Relaxed structures from a DFT study of interstitial H at the coincidence interface of Si-terminated NiSi2(111) with Si-terminated 3C-SiC(111)

They can include metastable forms and reference structures, such as a clean host or a free molecule. Learned potentials proposed many of the starting structures, and made any amorphous part.

A periodic cell (C52HNi36Si124), relaxed in r2SCAN with the first 53 atoms held:
213
Lattice="11.424 0 0 -5.712 9.8935 0 0 0 22.908" pbc="T T T"
Ni 3.898 2.085 0.01
Ni 7.672 2.325 0.01
Ni 5.577 5.473 0.01
Ni 0.246 2.235 0.47
Ni -3.891 8.561 0.47
Ni 3.656 8.981 0.47
Ni -1.801 5.4 0.63
Ni 1.938 5.625 0.63
Ni -0.126 8.751 0.63
Si 2.005 0.93 0.915
Si 9.618 1.262 0.915
Si 5.524 7.69 0.915
Si 5.745 1.11 0.989
Si 3.809 4.361 0.989
Si 7.593 4.412 0.989
Si 0.129 4.414 1.189
Si -1.945 7.572 1.189
Si 1.827 7.79 1.189
Si -5.708 9.89 19.834
Si 3.042 0.821 20.099
Si 6.178 1.5 20.095
Si 9.194 2.215 20.099
Si 0.776 2.957 20.073
Si 3.931 3.791 20.095
Si 7.038 4.592 20.095
Si -1.379 5.365 20.126
Si 1.758 6.009 20.126
Si 4.911 6.846 20.099
Si -3.531 7.741 20.073
Si -0.368 8.403 20.126
Si 2.766 9.079 20.073
C 9.785 0.465 20.57
C 1.231 1.185 20.57
C 6.131 8.233 20.57
C 4.431 2.074 20.747
C 7.415 2.792 20.747
C -1.005 3.548 20.674
C 2.133 4.172 20.678
C 5.301 5.017 20.747
C -3.157 5.958 20.678
C 0.004 6.592 20.711
C 3.144 7.24 20.674
C -2.128 8.987 20.674
C 1.035 9.646 20.678
Si -5.708 9.89 22.236
Si 5.716 3.294 22.285
Si -1.512 3.404 22.504
Si 1.989 3.573 22.499
Si -3.604 6.383 22.499
Si 3.522 6.873 22.504
Si -1.999 9.499 22.504
Si 1.626 9.821 22.499
Si 0.004 6.592 22.613
Si 3.833 2.155 2.422
Si 7.634 2.208 2.429
Si 5.691 5.472 2.421
Si 0.052 2.181 2.692
Si -3.816 8.729 2.692
Si 3.791 8.802 2.694
Si -1.857 5.451 2.819
Si 1.916 5.51 2.817
Si -0.028 8.746 2.822
Ni 5.736 1.117 3.333
Ni 3.847 4.326 3.326
Ni 7.573 4.371 3.331
Ni 2.006 1.074 3.374
Ni 9.482 1.153 3.382
Ni 5.677 7.584 3.377
Ni 0.047 4.36 3.562
Ni -1.922 7.642 3.566
Ni 1.902 7.695 3.561
Si 5.723 9.861 4.043
Si 5.722 3.269 4.09
Si 7.613 0.009 4.193
Si -1.903 3.301 4.191
Si 1.957 3.253 4.199
Si 3.798 6.541 4.191
Si 7.596 6.537 4.214
Si -1.87 9.854 4.203
Si 0.007 6.564 4.324
Si 1.943 1.067 5.731
Si 5.704 1.064 5.674
Si 9.519 1.072 5.734
Si 7.638 4.347 5.673
Si 3.84 4.366 5.668
Si 5.733 7.622 5.739
Si 0.047 4.355 5.849
Si -1.914 7.642 5.859
Si 1.915 7.673 5.851
Ni 5.735 9.838 6.295
Ni 5.729 3.26 6.38
Ni -1.861 3.3 6.518
Ni 1.967 3.32 6.54
Ni 3.79 6.546 6.515
Ni -1.882 9.819 6.536
Ni 1.838 9.85 6.526
Ni 7.672 6.486 6.568
Ni 0.015 6.557 6.665
Si 7.627 2.186 7.123
Si 3.857 2.148 7.157
Si 5.706 5.433 7.161
Si 0.065 2.069 7.256
Si -3.888 8.75 7.338
Si 3.87 8.811 7.268
Si 1.922 5.478 7.436
Si -0.02 8.737 7.429
Si -1.853 5.441 7.456
Si 5.754 3.226 8.731
Si -1.754 3.276 8.85
Si 2.016 3.298 8.89
Si 7.674 6.419 8.925
Si 3.803 6.574 8.851
Si -1.936 9.756 8.873
Si 1.804 9.831 8.871
Si 0.027 6.548 9.025
Ni 7.672 2.19 9.326
Ni 3.912 2.111 9.364
Ni 5.692 5.376 9.367
Ni 0.189 2.083 9.525
Ni 3.768 8.793 9.545
Ni -3.844 8.579 9.659
Ni 1.966 5.574 9.837
Ni -0.121 8.727 9.849
Si 9.543 1.116 9.872
Ni -1.746 5.315 9.912
Si 2.206 0.992 10.306
Si 5.805 1.162 10.279
Si 3.897 4.252 10.272
Si 7.544 4.304 10.284
Si 5.548 7.408 10.314
Si -5.651 9.801 10.331
Si 0.232 4.175 10.459
Si -2.011 7.523 10.475
Si 1.912 7.845 10.467
H 9.254 2.161 11.254
Si -1.359 5.331 12.43
Si 1.798 6.084 12.441
Si -0.448 8.405 12.432
Si -0.001 0.014 12.646
Si 2.991 0.835 12.583
Si 6.115 1.492 12.594
Si 0.795 3.152 12.603
Si 3.954 3.859 12.592
Si 7.075 4.55 12.591
Si 4.942 6.893 12.589
Si -3.406 7.659 12.572
Si 2.596 9.02 12.57
Si 9.211 2.247 12.768
C 0.005 6.599 13.052
C 9.628 0.446 13.192
C 1.252 1.356 13.208
C 4.362 2.066 13.17
C 7.445 2.756 13.214
C -0.953 3.577 13.228
C 2.191 4.343 13.187
C 5.322 5.092 13.173
C -3.063 5.853 13.175
C 3.147 7.302 13.179
C 6.243 8.15 13.217
C -2.171 8.972 13.173
C 0.869 9.617 13.177
Si 0.004 6.602 15.004
Si 9.646 0.469 15.09
Si 1.293 1.316 15.088
Si 4.376 2.048 15.083
Si 7.452 2.778 15.115
Si -0.911 3.578 15.101
Si 2.19 4.336 15.082
Si 5.296 5.088 15.085
Si -3.06 5.851 15.075
Si 3.102 7.326 15.063
Si 6.202 8.129 15.09
Si -2.174 8.922 15.059
Si 0.875 9.622 15.075
C 4.844 0.273 15.693
C 7.898 0.992 15.698
C -0.482 1.791 15.658
C 2.621 2.565 15.695
C 5.705 3.305 15.699
C 8.768 4.07 15.707
C 0.423 4.84 15.677
C 3.529 5.574 15.698
C 6.619 6.353 15.697
C -1.737 7.129 15.658
C 1.331 7.842 15.66
C 4.411 8.593 15.653
C -3.924 9.427 15.654
Si -0.478 1.781 17.534
Si 4.413 8.592 17.531
Si -3.928 9.422 17.53
Si 4.839 0.266 17.591
Si 7.908 0.985 17.591
Si 2.614 2.557 17.588
Si 5.71 3.301 17.601
Si 8.777 4.062 17.6
Si 0.416 4.829 17.586
Si 3.527 5.577 17.595
Si 6.621 6.357 17.589
Si -1.737 7.13 17.576
Si 1.333 7.839 17.577
C 0.003 0.001 18.007
C 3.085 0.802 18.188
C 6.151 1.519 18.204
C 9.191 2.271 18.189
C 0.824 3.041 18.169
C 3.952 3.811 18.206
C 7.034 4.569 18.206
C -1.34 5.35 18.211
C 1.758 6.06 18.212
C 4.867 6.828 18.188
C -3.488 7.664 18.167
C -0.407 8.385 18.208
C 2.672 9.086 18.168

A periodic cell (C52HNi36Si124), relaxed in r2SCAN with the first 53 atoms held:
213
Lattice="11.424 0 0 -5.712 9.8935 0 0 0 22.908" pbc="T T T"
Ni 3.898 2.085 0.01
Ni 7.672 2.325 0.01
Ni 5.577 5.473 0.01
Ni 0.246 2.235 0.47
Ni -3.891 8.561 0.47
Ni 3.656 8.981 0.47
Ni -1.801 5.4 0.63
Ni 1.938 5.625 0.63
Ni -0.126 8.751 0.63
Si 2.005 0.93 0.915
Si 9.618 1.262 0.915
Si 5.524 7.69 0.915
Si 5.745 1.11 0.989
Si 3.809 4.361 0.989
Si 7.593 4.412 0.989
Si 0.129 4.414 1.189
Si -1.945 7.572 1.189
Si 1.827 7.79 1.189
Si -5.708 9.89 19.834
Si 3.042 0.821 20.099
Si 6.178 1.5 20.095
Si 9.194 2.215 20.099
Si 0.776 2.957 20.073
Si 3.931 3.791 20.095
Si 7.038 4.592 20.095
Si -1.379 5.365 20.126
Si 1.758 6.009 20.126
Si 4.911 6.846 20.099
Si -3.531 7.741 20.073
Si -0.368 8.403 20.126
Si 2.766 9.079 20.073
C 9.785 0.465 20.57
C 1.231 1.185 20.57
C 6.131 8.233 20.57
C 4.431 2.074 20.747
C 7.415 2.792 20.747
C -1.005 3.548 20.674
C 2.133 4.172 20.678
C 5.301 5.017 20.747
C -3.157 5.958 20.678
C 0.004 6.592 20.711
C 3.144 7.24 20.674
C -2.128 8.987 20.674
C 1.035 9.646 20.678
Si -5.708 9.89 22.236
Si 5.716 3.294 22.285
Si -1.512 3.404 22.504
Si 1.989 3.573 22.499
Si -3.604 6.383 22.499
Si 3.522 6.873 22.504
Si -1.999 9.499 22.504
Si 1.626 9.821 22.499
Si 0.004 6.592 22.613
Si 3.837 2.16 2.424
Si 7.638 2.212 2.429
Si 5.694 5.475 2.423
Si 0.058 2.184 2.691
Si -3.81 8.73 2.688
Si 3.796 8.81 2.693
Si -1.856 5.456 2.82
Si 1.918 5.52 2.818
Si -0.024 8.755 2.821
Ni 5.741 1.124 3.337
Ni 3.85 4.335 3.331
Ni 7.579 4.375 3.338
Ni 2.009 1.067 3.36
Ni 9.491 1.159 3.381
Ni 5.687 7.595 3.367
Ni 0.047 4.366 3.557
Ni -1.92 7.651 3.56
Ni 1.907 7.709 3.562
Si 5.727 3.276 4.099
Si -5.696 9.866 4.053
Si 7.622 0.022 4.199
Si 1.958 3.246 4.174
Si -1.897 3.305 4.202
Si 7.599 6.546 4.213
Si 3.807 6.557 4.178
Si -1.866 9.86 4.205
Si 0.009 6.575 4.311
Si 1.949 1.058 5.719
Si 5.711 1.076 5.681
Si 9.53 1.088 5.737
Si 3.846 4.377 5.668
Si 7.643 4.353 5.683
Si 5.743 7.638 5.728
Si 0.049 4.354 5.843
Si 1.922 7.7 5.849
Si -1.908 7.646 5.853
Ni -5.685 9.849 6.315
Ni 5.736 3.269 6.394
Ni -1.852 3.302 6.536
Ni 1.969 3.293 6.489
Ni 3.806 6.574 6.494
Ni -1.873 9.817 6.54
Ni 1.857 9.878 6.536
Ni -3.749 6.498 6.562
Ni 0.017 6.57 6.639
Si 3.859 2.15 7.147
Si 7.638 2.208 7.161
Si 5.708 5.448 7.161
Si 0.071 2.075 7.292
Si 1.936 5.462 7.315
Si -3.882 8.757 7.348
Si 3.876 8.835 7.299
Si 0.003 8.751 7.432
Si -1.85 5.451 7.453
Si 5.731 3.272 8.742
Si 2.007 3.252 8.836
Si 3.797 6.654 8.822
Si 7.558 0.057 8.87
Si -1.763 3.262 8.872
Si 7.662 6.453 8.915
Si -1.946 9.75 8.88
Si 0.031 6.562 8.991
Ni 3.906 2.097 9.348
Ni 7.643 2.273 9.371
Ni 5.667 5.434 9.366
Ni 0.171 2.115 9.58
Ni 1.978 5.494 9.6
Ni 3.755 8.903 9.604
Ni -3.86 8.599 9.676
Ni -0.122 8.732 9.847
Ni -1.761 5.35 9.88
Si 3.89 4.237 10.234
Si 2.193 1.003 10.315
Si 5.787 1.173 10.272
Si 9.462 1.335 10.315
Si 7.528 4.37 10.279
Si 5.522 7.457 10.325
Si 5.732 9.85 10.32
Si 0.218 4.22 10.401
Si 1.908 7.954 10.39
Si -2.018 7.542 10.475
H 2.004 6.251 11.152
Si -1.359 5.315 12.409
Si -0.453 8.408 12.434
Si 0 0.002 12.648
Si 2.986 0.834 12.582
Si 6.109 1.495 12.583
Si 9.212 2.169 12.575
Si 0.789 3.144 12.565
Si 3.952 3.865 12.575
Si 7.077 4.547 12.583
Si 4.94 6.895 12.599
Si -3.408 7.657 12.568
Si 2.6 9.013 12.587
Si 1.788 6.104 12.718
C -0.01 6.602 13.086
C 9.633 0.41 13.212
C 1.251 1.355 13.207
C 4.353 2.07 13.164
C 7.459 2.741 13.165
C -0.97 3.541 13.159
C 2.184 4.333 13.203
C 5.319 5.092 13.169
C -3.058 5.851 13.169
C 3.147 7.312 13.236
C 6.245 8.144 13.224
C -2.174 8.972 13.177
C 0.867 9.617 13.173
Si -0.016 6.602 15.037
Si 9.646 0.467 15.091
Si 1.289 1.313 15.085
Si 4.377 2.048 15.077
Si 7.466 2.768 15.076
Si -0.925 3.556 15.052
Si 2.186 4.319 15.104
Si 5.297 5.082 15.083
Si -3.061 5.845 15.068
Si 3.111 7.336 15.11
Si 6.202 8.126 15.096
Si -2.178 8.923 15.061
Si 0.874 9.623 15.075
C 4.843 0.272 15.691
C 7.898 0.99 15.693
C -0.484 1.788 15.651
C 2.621 2.557 15.7
C 5.713 3.299 15.685
C 8.77 4.062 15.685
C 0.41 4.826 15.667
C 3.528 5.568 15.706
C 6.619 6.348 15.695
C -1.748 7.13 15.668
C 1.326 7.842 15.674
C 4.418 8.595 15.674
C -3.926 9.427 15.656
Si -0.479 1.782 17.529
Si 4.417 8.593 17.543
Si -3.928 9.422 17.532
Si 4.839 0.266 17.591
Si 7.907 0.986 17.587
Si 2.615 2.553 17.592
Si 5.715 3.297 17.592
Si 8.778 4.056 17.587
Si 0.409 4.822 17.583
Si 3.528 5.571 17.601
Si 6.621 6.353 17.588
Si -1.743 7.129 17.582
Si 1.33 7.839 17.587
C 0.005 0.004 18.009
C 3.085 0.799 18.189
C 6.152 1.518 18.202
C 9.192 2.269 18.186
C 0.824 3.038 18.168
C 3.955 3.806 18.205
C 7.037 4.566 18.202
C -1.343 5.347 18.209
C 1.755 6.056 18.21
C 4.868 6.825 18.191
C -3.491 7.663 18.169
C -0.41 8.384 18.21
C 2.672 9.087 18.171

A periodic cell (C52Ni36Si124), relaxed in r2SCAN with the first 53 atoms held:
212
Lattice="11.424 0 0 -5.712 9.8935 0 0 0 22.908" pbc="T T T"
Ni 3.898 2.085 0.01
Ni 7.672 2.325 0.01
Ni 5.577 5.473 0.01
Ni 0.246 2.235 0.47
Ni -3.891 8.561 0.47
Ni 3.656 8.981 0.47
Ni -1.801 5.4 0.63
Ni 1.938 5.625 0.63
Ni -0.126 8.751 0.63
Si 2.005 0.93 0.915
Si 9.618 1.262 0.915
Si 5.524 7.69 0.915
Si 5.745 1.11 0.989
Si 3.809 4.361 0.989
Si 7.593 4.412 0.989
Si 0.129 4.414 1.189
Si -1.945 7.572 1.189
Si 1.827 7.79 1.189
Si -5.708 9.89 19.834
Si 3.042 0.821 20.099
Si 6.178 1.5 20.095
Si 9.194 2.215 20.099
Si 0.776 2.957 20.073
Si 3.931 3.791 20.095
Si 7.038 4.592 20.095
Si -1.379 5.365 20.126
Si 1.758 6.009 20.126
Si 4.911 6.846 20.099
Si -3.531 7.741 20.073
Si -0.368 8.403 20.126
Si 2.766 9.079 20.073
C 9.785 0.465 20.57
C 1.231 1.185 20.57
C 6.131 8.233 20.57
C 4.431 2.074 20.747
C 7.415 2.792 20.747
C -1.005 3.548 20.674
C 2.133 4.172 20.678
C 5.301 5.017 20.747
C -3.157 5.958 20.678
C 0.004 6.592 20.711
C 3.144 7.24 20.674
C -2.128 8.987 20.674
C 1.035 9.646 20.678
Si -5.708 9.89 22.236
Si 5.716 3.294 22.285
Si -1.512 3.404 22.504
Si 1.989 3.573 22.499
Si -3.604 6.383 22.499
Si 3.522 6.873 22.504
Si -1.999 9.499 22.504
Si 1.626 9.821 22.499
Si 0.004 6.592 22.613
Si 3.83 2.174 2.426
Si 7.628 2.222 2.427
Si 5.687 5.487 2.426
Si 0.045 2.202 2.697
Si -3.82 8.751 2.697
Si 3.784 8.824 2.697
Si -1.867 5.468 2.823
Si 1.911 5.533 2.822
Si -0.035 8.773 2.823
Ni 5.732 1.146 3.342
Ni 3.847 4.35 3.342
Ni 7.565 4.381 3.342
Ni 1.998 1.098 3.39
Ni 9.474 1.172 3.391
Ni 5.67 7.609 3.39
Ni 0.038 4.382 3.569
Ni -1.928 7.663 3.568
Ni 1.896 7.724 3.569
Si 5.715 3.291 4.14
Si 5.714 9.887 4.061
Si 7.599 0.037 4.213
Si -1.912 3.323 4.207
Si 1.954 3.286 4.214
Si 3.788 6.565 4.207
Si 7.589 6.551 4.212
Si -1.869 9.88 4.207
Si 0.002 6.589 4.325
Si 1.944 1.124 5.734
Si 5.696 1.115 5.692
Si 9.483 1.114 5.735
Si 3.839 4.404 5.692
Si 7.617 4.368 5.692
Si 5.722 7.649 5.734
Si 0.027 4.407 5.857
Si -1.899 7.668 5.856
Si 1.887 7.706 5.856
Ni -5.707 9.891 6.351
Ni -1.88 3.317 6.543
Ni 5.718 3.295 6.455
Ni 3.785 6.598 6.542
Ni -1.89 9.864 6.542
Ni 7.534 0.001 6.566
Ni 1.956 3.368 6.567
Ni -3.763 6.516 6.566
Ni 0.005 6.593 6.676
Si 0.05 2.17 7.248
Si 3.838 2.183 7.22
Si 7.619 2.223 7.22
Si 5.693 5.476 7.22
Si -3.848 8.764 7.247
Si 3.81 8.842 7.248
Si -1.865 5.46 7.484
Si 1.919 5.538 7.484
Si -0.04 8.777 7.483
Si 5.718 3.295 8.817
Si -5.707 9.889 8.8
Si 7.512 0.044 8.92
Si -1.812 3.272 8.904
Si 2.005 3.365 8.92
Si 7.635 6.474 8.92
Si 3.79 6.679 8.903
Si -1.961 9.827 8.902
Si 0.005 6.593 9.042
Ni 3.851 2.151 9.437
Ni 7.641 2.251 9.438
Ni 5.659 5.483 9.437
Ni 0.167 2.153 9.516
Ni -3.919 8.671 9.515
Ni 3.768 8.951 9.516
Ni -1.769 5.365 9.898
Ni 1.956 5.668 9.897
Ni -0.171 8.743 9.897
Si 2.035 0.951 10.333
Si 5.755 1.182 10.301
Si 9.586 1.276 10.333
Si 3.868 4.316 10.3
Si 7.527 4.385 10.3
Si 5.529 7.656 10.333
Si 0.218 4.243 10.455
Si -2.135 7.582 10.454
Si 1.931 7.95 10.455
Si -1.359 5.305 12.433
Si 1.802 6.055 12.432
Si -0.428 8.416 12.433
Si 2.994 0.828 12.563
Si 6.117 1.492 12.601
Si 9.214 2.169 12.563
Si 0.801 3.138 12.584
Si 3.956 3.849 12.601
Si 7.078 4.542 12.602
Si 4.944 6.886 12.562
Si -3.384 7.631 12.584
Si 2.599 9.008 12.583
Si -5.707 9.89 12.58
C 0.005 6.592 13.035
C 9.643 0.402 13.181
C 1.249 1.34 13.181
C 4.361 2.057 13.172
C 7.466 2.738 13.172
C -0.966 3.532 13.169
C 2.189 4.324 13.189
C 5.324 5.087 13.172
C -3.051 5.835 13.189
C 3.141 7.281 13.169
C 6.259 8.14 13.181
C -2.16 8.963 13.17
C 0.877 9.617 13.188
Si 0.005 6.592 14.995
Si 9.657 0.457 15.071
Si 1.289 1.3 15.072
Si 4.378 2.04 15.082
Si 7.472 2.762 15.082
Si -0.922 3.549 15.056
Si 2.187 4.322 15.079
Si 5.3 5.081 15.082
Si -3.053 5.838 15.079
Si 3.103 7.311 15.056
Si 6.203 8.126 15.072
Si -2.167 8.916 15.056
Si 0.88 9.617 15.079
C -0.48 1.779 15.644
C 4.416 8.579 15.644
C -3.922 9.418 15.644
C 4.847 0.266 15.695
C 7.908 0.983 15.689
C 2.619 2.552 15.69
C 5.716 3.294 15.686
C 8.774 4.055 15.695
C 0.414 4.822 15.656
C 3.529 5.561 15.695
C 6.622 6.348 15.69
C -1.733 7.122 15.657
C 1.333 7.832 15.656
Si -0.476 1.776 17.524
Si 4.416 8.584 17.524
Si -3.927 9.417 17.524
Si 4.841 0.262 17.591
Si 7.913 0.98 17.584
Si 2.614 2.549 17.584
Si 5.716 3.294 17.591
Si 8.78 4.052 17.591
Si 0.412 4.82 17.574
Si 3.528 5.569 17.591
Si 6.622 6.353 17.584
Si -1.734 7.125 17.574
Si 1.335 7.832 17.574
C -5.708 9.89 18.004
C 3.085 0.797 18.187
C 6.155 1.515 18.202
C 9.195 2.265 18.187
C 0.824 3.035 18.166
C 3.955 3.804 18.202
C 7.038 4.565 18.202
C -1.34 5.344 18.208
C 1.757 6.053 18.208
C 4.869 6.822 18.187
C -3.487 7.661 18.166
C -0.405 8.38 18.208
C 2.675 9.081 18.166

A slab (C52HNi36Si124, net moment 2 μB), relaxed in r2SCAN with the first 53 atoms held:
213
Lattice="11.424 0 0 -5.712 9.8935 0 0 0 33.66" pbc="T T F"
Si -5.708 9.89 13.763
Si 3.042 0.821 14.028
Si 6.178 1.5 14.024
Si 9.194 2.215 14.028
Si 0.776 2.957 14.002
Si 3.931 3.791 14.024
Si 7.038 4.592 14.024
Si 4.911 6.846 14.028
Si -3.531 7.741 14.002
Si 2.766 9.078 14.002
Si -1.379 5.365 14.056
Si 1.758 6.009 14.056
Si -0.368 8.403 14.056
C 9.785 0.465 14.499
C 1.231 1.185 14.499
C 6.131 8.232 14.499
C -1.005 3.548 14.603
C 2.133 4.172 14.607
C -3.157 5.958 14.607
C 0.004 6.592 14.64
C 3.144 7.24 14.603
C -2.128 8.987 14.603
C 1.035 9.646 14.607
C 4.431 2.074 14.676
C 7.415 2.792 14.676
C 5.301 5.017 14.676
Si 5.716 3.294 16.214
Si -5.708 9.89 16.165
Si -1.512 3.404 16.433
Si 1.989 3.573 16.428
Si -3.604 6.382 16.428
Si 3.522 6.873 16.433
Si -1.999 9.499 16.433
Si 1.626 9.821 16.428
Si 0.004 6.592 16.542
Ni 3.898 2.085 16.847
Ni 7.672 2.324 16.847
Ni 5.577 5.473 16.847
Ni 0.246 2.234 17.307
Ni -3.891 8.561 17.307
Ni 3.656 8.981 17.307
Ni -1.802 5.4 17.468
Ni 1.938 5.625 17.468
Ni -0.126 8.751 17.468
Si 2.005 0.93 17.752
Si 5.745 1.109 17.826
Si 9.618 1.262 17.752
Si 3.809 4.361 17.826
Si 7.593 4.412 17.826
Si 5.524 7.69 17.752
Si 0.129 4.414 18.026
Si -1.945 7.572 18.026
Si 1.827 7.79 18.026
H 5.714 9.887 4.984
Si 3.082 0.755 6.512
Si 6.157 1.517 6.525
Si 9.229 2.281 6.514
Si 0.881 3.045 6.505
Si 3.958 3.802 6.521
Si 7.039 4.558 6.527
Si -1.315 5.332 6.507
Si 1.753 6.082 6.507
Si 4.839 6.845 6.51
Si -3.509 7.603 6.508
Si -0.427 8.365 6.507
Si 2.643 9.126 6.506
Si -5.708 9.89 6.469
C 9.677 0.499 7.079
C 1.316 1.263 7.075
C 4.396 2.024 7.106
C 7.473 2.782 7.112
C -0.879 3.555 7.083
C 2.198 4.312 7.1
C 5.28 5.069 7.104
C -3.071 5.83 7.103
C 0.002 6.591 7.101
C 3.074 7.344 7.083
C 6.157 8.123 7.081
C -2.186 8.869 7.083
C 0.885 9.631 7.1
Si 9.665 0.498 8.976
Si 1.321 1.274 8.974
Si 4.395 2.026 9.01
Si 7.474 2.783 9.014
Si -0.882 3.556 8.986
Si 2.194 4.314 9.004
Si 5.28 5.071 9.01
Si -3.065 5.834 9.007
Si 0.004 6.591 9.006
Si 3.076 7.341 8.985
Si 6.164 8.113 8.977
Si -2.183 8.875 8.985
Si 0.883 9.627 9.005
C 4.84 0.248 9.614
C 7.913 0.998 9.608
C -0.45 1.783 9.563
C 2.631 2.54 9.606
C 5.716 3.293 9.623
C 8.791 4.058 9.616
C 0.433 4.819 9.616
C 3.518 5.575 9.614
C 6.605 6.344 9.607
C -1.746 7.106 9.617
C 1.325 7.849 9.616
C 4.396 8.602 9.564
C -3.933 9.391 9.563
Si -0.464 1.776 11.446
Si 4.409 8.594 11.446
Si -3.932 9.406 11.446
Si 4.838 0.254 11.516
Si 7.915 0.986 11.507
Si 2.618 2.544 11.506
Si 5.716 3.294 11.522
Si 8.787 4.053 11.517
Si 0.421 4.815 11.52
Si 3.523 5.574 11.516
Si 6.615 6.352 11.507
Si -1.744 7.119 11.52
Si 1.335 7.841 11.52
C -5.708 9.89 11.932
C 3.083 0.79 12.111
C 6.154 1.511 12.128
C 9.202 2.265 12.111
C 0.832 3.031 12.1
C 3.953 3.806 12.128
C 7.04 4.565 12.128
C -1.336 5.34 12.145
C 1.758 6.057 12.145
C 4.864 6.827 12.111
C -3.494 7.656 12.1
C -0.41 8.378 12.145
C 2.674 9.089 12.1
Si 3.834 2.166 19.266
Si 7.634 2.225 19.265
Si 5.683 5.485 19.267
Si 0.053 2.2 19.525
Si -3.821 8.743 19.526
Si 3.783 8.826 19.525
Si -1.874 5.466 19.664
Si 1.917 5.525 19.664
Si -0.03 8.779 19.665
Ni 1.984 1.076 20.2
Ni 5.743 1.157 20.189
Ni 9.501 1.169 20.199
Ni 3.85 4.335 20.19
Ni 7.551 4.385 20.189
Ni 5.661 7.631 20.199
Ni 0.034 4.368 20.397
Ni -1.937 7.674 20.397
Ni 1.912 7.729 20.396
Si -5.71 9.889 20.921
Si 3.844 0.011 21.035
Si 7.625 0.055 21.032
Si 1.953 3.257 21.033
Si 9.492 3.314 21.034
Si 3.806 6.554 21.036
Si 7.563 6.567 21.031
Si 5.714 3.294 21.052
Si 0.002 6.591 21.107
Si 1.946 1.099 22.548
Si 9.506 1.123 22.547
Si 7.584 4.382 22.549
Si 5.704 7.658 22.547
Si 5.729 1.134 22.55
Si 3.844 4.364 22.551
Si 0.016 4.383 22.674
Si -1.909 7.689 22.674
Si 1.916 7.702 22.674
Ni -5.706 9.889 23.247
Ni 3.842 0.016 23.363
Ni 7.617 0.029 23.367
Ni 1.942 3.284 23.367
Ni 5.719 3.294 23.413
Ni 9.496 3.309 23.362
Ni 0.007 6.592 23.415
Ni 3.818 6.558 23.363
Ni 7.597 6.569 23.365
Si 0.003 2.19 24.094
Si -3.806 8.795 24.093
Si 3.819 8.791 24.095
Si 3.822 2.194 24.183
Si 7.618 2.204 24.183
Si -1.914 5.496 24.161
Si 1.915 5.478 24.163
Si 5.711 5.485 24.183
Si 0.015 8.803 24.162
Si 3.828 0.009 25.733
Si 7.614 0.013 25.734
Si 1.929 3.293 25.735
Si 9.509 3.298 25.732
Si 3.818 6.574 25.734
Si 7.612 6.576 25.733
Si -5.706 9.89 25.658
Si 5.718 3.294 25.767
Si 0.006 6.591 25.767
Ni 0.004 2.189 26.368
Ni -1.904 5.492 26.441
Ni 1.914 5.486 26.444
Ni -3.806 8.794 26.366
Ni 0.009 8.795 26.442
Ni 3.819 8.791 26.368
Ni 3.817 2.193 26.472
Ni 7.622 2.197 26.471
Ni 5.716 5.491 26.471
Si 1.896 1.087 27.111
Si 9.539 1.087 27.111
Si 0.003 4.377 27.125
Si -1.911 7.7 27.124
Si 1.925 7.696 27.126
Si 5.718 7.706 27.111
Si 5.72 1.095 27.174
Si 3.813 4.391 27.175
Si 7.62 4.394 27.173
